Relaxed structures: P-3m1 Ti2O(01-11) on P41212 MgAs4(100)

11 cells of Ti2O(01-11) on 2 of MgAs4(100), with [01-1-2] along [010]; the film is strained by −0.9% and −2.3% in the plane and +0.9% along its normal. The learned potential PET-MAD placed the film on the substrate, for up to three pairs of terminations. DFT then relaxed up to 6 Å on each side of the interface, with the rest of the substrate held and the rest of the film rigid, and the same atoms of each slab alone.

The interface (144 As, 36 Mg, 66 O and 132 Ti atoms), relaxed in r2SCAN+rVV10:
378
Lattice="-10.801 0 0 -5.4005 -15.8457 0 0 0 51.2" pbc="T T F"
As -7.638 -2.043 6.802
As -2.237 -2.043 6.802
Mg -9.094 -4.253 7.006
Mg -3.693 -4.253 7.006
As -7.94 -6.456 7.522
As -2.539 -6.456 7.522
As -15.847 -15.626 8.046
As -10.447 -15.626 8.046
As -11.386 -3.358 8.006
As -5.986 -3.358 8.006
As -8.383 -0.866 8.808
As -2.982 -0.866 8.808
Mg -9.628 -7.772 9.066
Mg -4.228 -7.772 9.066
As -10.937 -13.681 9.174
As -5.537 -13.681 9.174
As -7.321 -4.952 9.348
As -1.92 -4.952 9.348
As -11.313 -9.889 9.487
As -5.912 -9.889 9.487
As -10.316 -2.037 9.787
As -4.915 -2.037 9.787
As -14.354 -12.554 10.029
As -8.953 -12.554 10.029
As -10.727 -5.83 10.424
As -5.326 -5.83 10.424
As -13.034 -8.683 10.696
As -7.634 -8.683 10.696
Mg -11.877 -15.803 10.778
Mg -6.476 -15.803 10.778
As -10.424 -11.103 11.391
As -5.023 -11.103 11.391
Mg -9.123 -3.95 11.414
Mg -3.722 -3.95 11.414
As -13.396 -13.866 11.832
As -7.996 -13.866 11.832
As -11.736 -7.173 12.14
As -6.336 -7.173 12.14
As -7.536 -1.96 12.285
As -2.136 -1.96 12.285
As -14.039 -9.904 12.528
As -8.639 -9.904 12.528
As -15.256 -15.1 12.765
As -9.855 -15.1 12.765
As -8.224 -5.942 12.942
As -2.824 -5.942 12.942
As -11.162 -3.215 13.35
As -5.761 -3.215 13.35
Mg -12.435 -11.884 13.47
Mg -7.035 -11.884 13.47
Mg -9.735 -7.923 14.038
Mg -4.334 -7.923 14.038
As -8.461 -0.746 14.159
As -3.061 -0.746 14.159
As -10.925 -13.865 14.566
As -5.524 -13.865 14.566
As -7.155 -4.708 14.744
As -1.754 -4.708 14.744
As -11.339 -9.903 14.981
As -5.939 -9.903 14.981
As -10.263 -1.98 15.228
As -4.862 -1.98 15.228
As -14.447 -12.63 15.465
As -9.047 -12.63 15.465
As -10.677 -5.942 15.643
As -5.277 -5.942 15.643
As -13.141 -8.669 16.05
As -7.74 -8.669 16.05
Mg -6.467 0 16.171
Mg -1.066 0 16.171
Mg -9.167 -3.961 16.739
Mg -3.766 -3.961 16.739
As -10.441 -11.138 16.859
As -5.04 -11.138 16.859
As -13.378 -13.865 17.267
As -7.977 -13.865 17.267
As -11.747 -7.177 17.444
As -6.346 -7.177 17.444
As -7.563 -1.981 17.681
As -2.162 -1.981 17.681
As -14.039 -9.904 17.928
As -8.639 -9.904 17.928
As -15.256 -15.1 18.165
As -9.855 -15.1 18.165
As -8.224 -5.942 18.343
As -2.824 -5.942 18.343
As -11.162 -3.215 18.751
As -5.761 -3.215 18.751
Mg -12.435 -11.884 18.871
Mg -7.035 -11.884 18.871
Mg -9.735 -7.923 19.439
Mg -4.334 -7.923 19.439
As -8.461 -0.746 19.559
As -3.061 -0.746 19.559
As -10.925 -13.865 19.967
As -5.524 -13.865 19.967
As -7.155 -4.708 20.144
As -1.754 -4.708 20.144
As -11.339 -9.903 20.381
As -5.939 -9.903 20.381
As -10.263 -1.98 20.629
As -4.862 -1.98 20.629
As -14.447 -12.63 20.866
As -9.047 -12.63 20.866
As -10.677 -5.942 21.043
As -5.277 -5.942 21.043
As -13.141 -8.669 21.451
As -7.74 -8.669 21.451
Mg -6.467 0 21.571
Mg -1.066 0 21.571
Mg -9.167 -3.961 22.139
Mg -3.766 -3.961 22.139
As -10.441 -11.138 22.259
As -5.04 -11.138 22.259
As -13.378 -13.865 22.667
As -7.977 -13.865 22.667
As -11.747 -7.177 22.845
As -6.346 -7.177 22.845
As -7.563 -1.981 23.082
As -2.162 -1.981 23.082
As -14.039 -9.904 23.329
As -8.639 -9.904 23.329
As -15.256 -15.1 23.566
As -9.855 -15.1 23.566
As -8.224 -5.942 23.743
As -2.824 -5.942 23.743
As -11.162 -3.215 24.151
As -5.761 -3.215 24.151
Mg -12.435 -11.884 24.271
Mg -7.035 -11.884 24.271
Mg -9.735 -7.923 24.839
Mg -4.334 -7.923 24.839
As -8.461 -0.746 24.96
As -3.061 -0.746 24.96
As -10.925 -13.865 25.367
As -5.524 -13.865 25.367
As -7.155 -4.708 25.545
As -1.754 -4.708 25.545
As -11.402 -9.873 25.755
As -6.076 -9.813 25.768
As -4.906 -1.933 25.989
As -10.213 -2.051 26.056
As -9.031 -12.633 26.17
As -14.457 -12.603 26.259
As -5.299 -6.021 26.4
As -10.664 -5.894 26.547
As -13.235 -8.603 26.815
As -7.856 -8.58 26.947
Mg -0.943 -0.116 26.951
Mg -6.482 -0.01 27.006
Mg -3.877 -3.962 27.317
As -10.373 -11.097 27.589
As -5.044 -11.029 27.568
As -7.938 -13.976 27.893
As -13.454 -13.901 28.11
Mg -9.593 -3.912 28.136
As -11.555 -7.465 28.162
As -6.338 -7.143 28.303
As -2.271 -2.274 28.553
As -7.945 -1.645 28.668
As -15.038 -15.557 28.845
As -3.532 -9.557 28.767
As -9.849 -15.046 28.888
As -8.791 -9.752 28.866
As -6.081 -3.655 28.871
Mg -12.662 -11.49 28.986
Mg -7.131 -11.765 29.059
As -7.68 -5.38 29.474
As -11.817 -3.869 29.937
As -12.77 -6.227 29.959
As -3.191 -0.747 30.236
Mg -6.297 -15.09 30.332
Mg -11.553 -14.001 30.508
As -6.868 -0.705 30.806
As -11.187 -11.268 31.137
As -10.602 -6.699 31.099
As -5.821 -12.531 31.161
As -5.656 -7.513 31.206
As -5.634 -3.361 31.17
As -10.853 -1.677 31.238
Ti -4.665 -0.979 32.446
Ti -7.068 -5.228 32.614
Ti -1.62 -3.66 32.648
Ti -12.466 -9.534 32.798
Ti -12.464 -6.604 32.831
Ti -7.204 -2.292 32.844
Ti -1.756 -0.78 32.82
Ti -7.177 -13.85 32.949
Ti -12.573 -12.44 32.928
Ti -7.114 -10.97 32.858
Ti -12.534 -15.298 32.955
O -8.556 -9.54 33.011
Ti -7.136 -8.125 32.982
O -3.041 -8.075 33.015
O -8.495 -6.656 33.042
O -3.067 -5.172 32.992
O -8.552 -3.783 33.017
Ti -15.506 -15.331 33.11
O -8.668 -15.277 33.071
O -14.014 -13.865 33.084
O -8.603 -12.417 33.088
O -13.982 -10.931 33.058
O -3.115 -2.276 33.077
Ti -10.109 -13.885 33.214
Ti -10.011 -10.926 33.244
Ti -4.672 -9.456 33.171
Ti -10.05 -8.103 33.209
Ti -4.538 -6.623 33.169
Ti -10.018 -5.205 33.212
Ti -4.511 -3.771 33.233
Ti -4.612 -12.355 33.26
Ti -9.988 -2.379 33.334
O -8.596 -0.863 33.264
Ti -2.829 -8.08 35.129
Ti -8.244 -6.618 35.126
Ti -2.815 -5.175 35.123
Ti -2.822 -2.296 35.132
Ti -8.286 -15.305 35.181
Ti -13.672 -13.849 35.208
Ti -8.263 -12.406 35.187
Ti -13.644 -10.948 35.174
Ti -8.254 -9.517 35.198
Ti -8.213 -3.773 35.157
Ti -8.232 -0.883 35.236
O -15.205 -15.281 35.266
O -9.8 -13.854 35.284
O -4.396 -12.4 35.312
O -9.79 -10.973 35.312
O -4.368 -9.514 35.261
O -9.775 -8.082 35.304
O -4.356 -6.633 35.285
O -9.764 -5.196 35.295
O -4.366 -3.736 35.29
Ti -11.296 -15.325 35.416
Ti -5.933 -13.853 35.432
Ti -11.329 -12.412 35.442
Ti -5.923 -10.946 35.426
Ti -11.316 -9.523 35.431
Ti -5.889 -8.067 35.446
Ti -11.303 -6.647 35.432
Ti -5.902 -5.203 35.379
Ti -11.317 -3.771 35.434
O -9.781 -2.321 35.373
Ti -5.881 -2.28 35.377
O -4.363 -0.883 35.39
Ti -0.529 -0.864 35.43
Ti -14.863 -15.28 37.447
Ti -9.461 -13.847 37.432
Ti -14.862 -12.395 37.433
Ti -9.46 -10.962 37.436
Ti -4.056 -9.514 37.416
Ti -9.449 -8.075 37.424
Ti -4.04 -6.633 37.414
Ti -9.452 -5.201 37.418
Ti -4.048 -3.756 37.407
Ti -9.454 -2.32 37.45
O -5.574 -5.195 37.538
O -5.576 -2.325 37.547
Ti -4.037 -0.885 37.455
O -10.977 -15.285 37.563
O -5.582 -13.839 37.56
O -10.98 -12.406 37.564
O -5.58 -10.962 37.559
O -10.978 -9.523 37.56
O -5.571 -8.076 37.566
O -10.976 -6.64 37.558
O -10.979 -3.762 37.565
O -10.977 -0.879 37.561
Ti -7.102 -15.293 37.701
Ti -12.503 -13.853 37.701
Ti -7.102 -12.412 37.701
Ti -12.503 -10.972 37.701
Ti -7.102 -9.531 37.701
Ti -12.503 -8.091 37.701
Ti -7.102 -6.65 37.701
Ti -12.503 -5.21 37.701
Ti -7.102 -3.769 37.701
Ti -1.702 -2.329 37.701
Ti -7.102 -0.888 37.701
Ti -10.639 -15.261 39.703
Ti -5.238 -13.82 39.703
Ti -10.639 -12.38 39.703
Ti -5.238 -10.939 39.703
Ti -10.639 -9.499 39.703
Ti -5.238 -8.058 39.703
Ti -10.639 -6.618 39.703
Ti -5.238 -5.177 39.703
Ti -10.639 -3.736 39.703
Ti -5.238 -2.296 39.703
Ti -10.639 -0.856 39.703
O -6.764 -15.28 39.835
O -12.165 -13.839 39.835
O -6.764 -12.399 39.835
O -12.165 -10.958 39.835
O -6.764 -9.518 39.835
O -12.164 -8.077 39.835
O -6.764 -6.637 39.835
O -12.164 -5.196 39.835
O -6.764 -3.755 39.835
O -1.364 -2.315 39.835
O -6.764 -0.874 39.835
Ti -13.692 -15.278 39.969
Ti -8.291 -13.838 39.969
Ti -13.692 -12.397 39.969
Ti -8.291 -10.957 39.969
Ti -13.692 -9.516 39.969
Ti -8.291 -8.075 39.969
Ti -2.891 -6.635 39.969
Ti -8.291 -5.195 39.969
Ti -2.891 -3.754 39.969
Ti -8.291 -2.313 39.969
Ti -2.891 -0.873 39.969
Ti -6.446 -15.275 41.951
Ti -11.847 -13.834 41.951
Ti -6.446 -12.394 41.951
Ti -11.847 -10.953 41.951
Ti -6.446 -9.513 41.951
Ti -11.847 -8.072 41.951
Ti -6.446 -6.632 41.951
Ti -11.847 -5.191 41.951
Ti -6.446 -3.751 41.951
Ti -1.046 -2.31 41.951
Ti -6.446 -0.87 41.951
O -13.344 -15.28 42.079
O -7.943 -13.839 42.079
O -13.344 -12.399 42.079
O -7.943 -10.958 42.079
O -13.344 -9.518 42.079
O -7.943 -8.077 42.079
O -2.543 -6.637 42.079
O -7.943 -5.196 42.079
O -2.543 -3.755 42.079
O -7.943 -2.315 42.079
O -2.543 -0.874 42.079
Ti -9.457 -15.281 42.244
Ti -14.857 -13.84 42.244
Ti -9.457 -12.4 42.244
Ti -4.056 -10.959 42.244
Ti -9.457 -9.519 42.244
Ti -4.056 -8.078 42.244
Ti -9.457 -6.638 42.244
Ti -4.056 -5.197 42.244
Ti -9.457 -3.757 42.244
Ti -4.056 -2.316 42.244
Ti -9.457 -0.876 42.244
Ti -13.151 -15.28 44.163
Ti -7.75 -13.84 44.163
Ti -13.151 -12.399 44.163
Ti -7.75 -10.959 44.163
Ti -13.151 -9.518 44.163
Ti -7.75 -8.078 44.163
Ti -2.35 -6.637 44.163
Ti -7.75 -5.197 44.163
Ti -2.35 -3.756 44.163
Ti -7.75 -2.316 44.163
Ti -2.35 -0.875 44.163
Ti -5.287 -15.287 44.403
Ti -10.687 -13.846 44.403
Ti -5.287 -12.406 44.403
Ti -10.687 -10.965 44.403
Ti -5.287 -9.525 44.403
Ti -10.687 -8.084 44.403
Ti -5.287 -6.644 44.403
Ti -10.687 -5.203 44.403
Ti -5.287 -3.763 44.403
Ti -10.687 -2.322 44.403
Ti -5.287 -0.882 44.403
O -9.258 -15.284 44.496
O -14.659 -13.843 44.496
O -9.258 -12.402 44.496
O -3.858 -10.962 44.496
O -9.258 -9.521 44.496
O -3.858 -8.081 44.496
O -9.258 -6.641 44.496
O -3.858 -5.2 44.496
O -9.258 -3.76 44.496
O -3.857 -2.319 44.496
O -9.258 -0.878 44.496

The strained slab of P-3m1 Ti2O(01-11) alone (66 O and 132 Ti atoms), relaxed in r2SCAN+rVV10:
198
Lattice="-10.801 0 0 -5.4005 -15.8457 0 0 0 25.6" pbc="T T F"
O -8.636 -15.427 6.975
O -14.037 -13.986 6.975
O -8.636 -12.546 6.975
O -14.037 -11.105 6.975
O -8.636 -9.665 6.975
O -3.236 -8.224 6.975
O -8.636 -6.784 6.975
O -3.236 -5.343 6.975
O -8.636 -3.903 6.975
O -3.236 -2.462 6.975
O -8.636 -1.022 6.975
Ti -12.583 -15.426 7.068
Ti -7.183 -13.985 7.068
Ti -12.583 -12.544 7.068
Ti -7.183 -11.104 7.068
Ti -12.583 -9.664 7.068
Ti -7.183 -8.223 7.068
Ti -12.583 -6.783 7.068
Ti -7.183 -5.342 7.068
Ti -1.782 -3.901 7.068
Ti -7.183 -2.461 7.068
Ti -1.782 -1.02 7.068
Ti -15.497 -15.428 7.359
Ti -10.097 -13.987 7.359
Ti -4.696 -12.547 7.359
Ti -10.097 -11.106 7.359
Ti -4.696 -9.666 7.359
Ti -10.097 -8.225 7.359
Ti -4.696 -6.785 7.359
Ti -10.097 -5.344 7.359
Ti -4.696 -3.904 7.359
Ti -10.097 -2.463 7.359
Ti -4.696 -1.023 7.359
Ti -8.418 -15.427 9.245
Ti -13.819 -13.987 9.245
Ti -8.418 -12.546 9.245
Ti -13.819 -11.106 9.245
Ti -8.418 -9.665 9.245
Ti -3.018 -8.225 9.245
Ti -8.418 -6.784 9.245
Ti -3.018 -5.344 9.245
Ti -8.418 -3.903 9.245
Ti -3.018 -2.463 9.245
Ti -8.418 -1.022 9.245
O -15.327 -15.428 9.43
O -9.926 -13.988 9.43
O -4.526 -12.547 9.43
O -9.926 -11.107 9.43
O -4.526 -9.666 9.43
O -9.926 -8.226 9.43
O -4.526 -6.785 9.43
O -9.926 -5.345 9.43
O -4.526 -3.904 9.43
O -9.926 -2.464 9.43
O -4.526 -1.023 9.43
Ti -11.461 -15.431 9.552
Ti -6.061 -13.99 9.552
Ti -11.461 -12.55 9.552
Ti -6.061 -11.109 9.552
Ti -11.461 -9.669 9.552
Ti -6.061 -8.228 9.552
Ti -11.461 -6.788 9.552
Ti -6.061 -5.347 9.552
Ti -11.461 -3.907 9.552
Ti -6.061 -2.466 9.552
Ti -0.66 -1.026 9.552
Ti -14.987 -15.427 11.532
Ti -9.586 -13.986 11.532
Ti -14.987 -12.546 11.532
Ti -9.586 -11.105 11.532
Ti -4.186 -9.665 11.532
Ti -9.586 -8.224 11.532
Ti -4.186 -6.784 11.532
Ti -9.586 -5.343 11.532
Ti -4.186 -3.903 11.532
Ti -9.586 -2.462 11.532
Ti -4.186 -1.022 11.532
O -11.116 -15.429 11.671
O -5.715 -13.988 11.671
O -11.116 -12.548 11.671
O -5.715 -11.107 11.671
O -11.116 -9.667 11.671
O -5.715 -8.226 11.671
O -11.116 -6.786 11.671
O -5.715 -5.345 11.671
O -11.116 -3.905 11.671
O -5.715 -2.464 11.671
O -11.116 -1.024 11.671
Ti -7.243 -15.438 11.802
Ti -12.644 -13.997 11.802
Ti -7.243 -12.557 11.802
Ti -12.644 -11.116 11.802
Ti -7.243 -9.675 11.802
Ti -12.644 -8.235 11.802
Ti -7.243 -6.795 11.802
Ti -1.843 -5.354 11.802
Ti -7.243 -3.913 11.802
Ti -1.843 -2.473 11.802
Ti -7.243 -1.032 11.802
Ti -10.78 -15.405 13.805
Ti -5.38 -13.965 13.805
Ti -10.78 -12.524 13.805
Ti -5.38 -11.084 13.805
Ti -10.78 -9.643 13.805
Ti -5.38 -8.203 13.805
Ti -10.78 -6.762 13.805
Ti -5.38 -5.322 13.805
Ti -10.78 -3.881 13.805
Ti -5.38 -2.44 13.805
Ti -10.78 -1 13.805
O -6.905 -15.424 13.937
O -12.306 -13.983 13.937
O -6.905 -12.543 13.937
O -12.306 -11.102 13.937
O -6.905 -9.662 13.937
O -12.306 -8.221 13.937
O -6.905 -6.781 13.937
O -12.306 -5.34 13.937
O -6.905 -3.9 13.937
O -1.505 -2.459 13.937
O -6.905 -1.019 13.937
Ti -13.833 -15.422 14.07
Ti -8.433 -13.982 14.07
Ti -13.833 -12.542 14.07
Ti -8.433 -11.101 14.07
Ti -13.833 -9.66 14.07
Ti -8.433 -8.22 14.07
Ti -3.032 -6.779 14.07
Ti -8.433 -5.339 14.07
Ti -3.032 -3.898 14.07
Ti -8.433 -2.458 14.07
Ti -3.032 -1.017 14.07
Ti -6.587 -15.419 16.053
Ti -11.988 -13.979 16.053
Ti -6.587 -12.538 16.053
Ti -11.988 -11.098 16.053
Ti -6.587 -9.657 16.053
Ti -11.988 -8.217 16.053
Ti -6.587 -6.776 16.053
Ti -11.988 -5.336 16.053
Ti -6.587 -3.895 16.053
Ti -1.187 -2.455 16.053
Ti -6.587 -1.014 16.053
O -13.485 -15.424 16.181
O -8.085 -13.983 16.181
O -13.485 -12.543 16.181
O -8.085 -11.102 16.181
O -13.485 -9.662 16.181
O -8.085 -8.221 16.181
O -2.684 -6.781 16.181
O -8.085 -5.34 16.181
O -2.684 -3.9 16.181
O -8.085 -2.459 16.181
O -2.684 -1.019 16.181
Ti -9.598 -15.425 16.346
Ti -14.999 -13.985 16.346
Ti -9.598 -12.544 16.346
Ti -4.198 -11.104 16.346
Ti -9.598 -9.663 16.346
Ti -4.198 -8.223 16.346
Ti -9.598 -6.782 16.346
Ti -4.198 -5.341 16.346
Ti -9.598 -3.901 16.346
Ti -4.198 -2.461 16.346
Ti -9.598 -1.02 16.346
Ti -13.292 -15.425 18.265
Ti -7.892 -13.984 18.265
Ti -13.292 -12.544 18.265
Ti -7.892 -11.103 18.265
Ti -13.292 -9.663 18.265
Ti -7.891 -8.222 18.265
Ti -2.491 -6.782 18.265
Ti -7.891 -5.341 18.265
Ti -2.491 -3.901 18.265
Ti -7.891 -2.46 18.265
Ti -2.491 -1.02 18.265
Ti -5.428 -15.431 18.504
Ti -10.829 -13.991 18.504
Ti -5.428 -12.55 18.504
Ti -10.829 -11.11 18.504
Ti -5.428 -9.669 18.504
Ti -10.829 -8.229 18.504
Ti -5.428 -6.788 18.504
Ti -10.829 -5.348 18.504
Ti -5.428 -3.907 18.504
Ti -10.829 -2.467 18.504
Ti -5.428 -1.026 18.504
O -9.399 -15.428 18.598
O -14.8 -13.988 18.598
O -9.399 -12.547 18.598
O -3.999 -11.106 18.598
O -9.399 -9.666 18.598
O -3.999 -8.225 18.598
O -9.399 -6.785 18.598
O -3.999 -5.344 18.598
O -9.399 -3.904 18.598
O -3.999 -2.463 18.598
O -9.399 -1.023 18.598
